Relaxed crystal structures

KGdPdO3 (C2/m), relaxed in r2SCAN+rVV10:
{"group": "C2/m", "cell": {"a": 12.992, "b": 3.898, "c": 7.241, "beta": 104.44}, "sites": [["K", "4i", 0.1437, 0, 0.0631], ["Gd", "4i", 0.15, 0, 0.5771], ["Pd", "4i", 0.493, 0, 0.7269], ["O", "4i", 0.0061, 0, 0.3091], ["O", "4i", 0.3293, 0, 0.6339], ["O", "4i", 0.3468, 0, 0.2249]]}

GdNbO4 (C2/c), relaxed in r2SCAN+rVV10:
{"group": "I2/a", "cell": {"a": 5.348, "b": 11.06, "c": 5.108, "beta": 94.26}, "sites": [["Gd", "4e", 0.25, 0.1211, 0], ["Nb", "4e", 0.25, 0.6435, 0], ["O", "8f", 0.0064, 0.7179, 0.2058], ["O", "8f", 0.9077, 0.4598, 0.2455]]}

GdNbO4 (I41/a), relaxed in r2SCAN+rVV10:
{"group": "I4_1/a", "origin": 2, "cell": {"a": 5.234, "c": 11.069}, "sites": [["Gd", "4b", 0, 0.25, 0.625], ["Nb", "4a", 0, 0.25, 0.125], ["O", "16f", 0.1755, 0.0027, 0.2146]]}

GdAsO4 (Cmcm), relaxed in r2SCAN+rVV10:
{"group": "Cmcm", "cell": {"a": 7.117, "b": 6.334, "c": 7.11}, "sites": [["Gd", "4c", 0, 0.6274, 0.25], ["As", "4c", 0, 0.1342, 0.25], ["O", "8g", 0.1878, 0.9732, 0.25], ["O", "8f", 0, 0.3026, 0.0661]]}

GdSbO4 (I41/a), relaxed in r2SCAN+rVV10:
{"group": "I4_1/a", "origin": 2, "cell": {"a": 5.251, "c": 11.192}, "sites": [["Gd", "4b", 0, 0.25, 0.625], ["Sb", "4a", 0, 0.25, 0.125], ["O", "16f", 0.1782, -0.0008, 0.2135]]}

GdBiO4 (I41/a), relaxed in r2SCAN+rVV10:
{"group": "I4_1/a", "origin": 2, "cell": {"a": 5.362, "c": 11.221}, "sites": [["Gd", "4b", 0, 0.25, 0.625], ["Bi", "4a", 0, 0.25, 0.125], ["O", "16f", 0.1978, 0.9969, 0.2203]]}

GdSbO4 (I41/a), relaxed in r2SCAN:
{"group": "I4_1/a", "origin": 2, "cell": {"a": 5.266, "c": 11.253}, "sites": [["Gd", "4b", 0, 0.25, 0.625], ["Sb", "4a", 0, 0.25, 0.125], ["O", "16f", 0.1767, 0.9986, 0.2128]]}
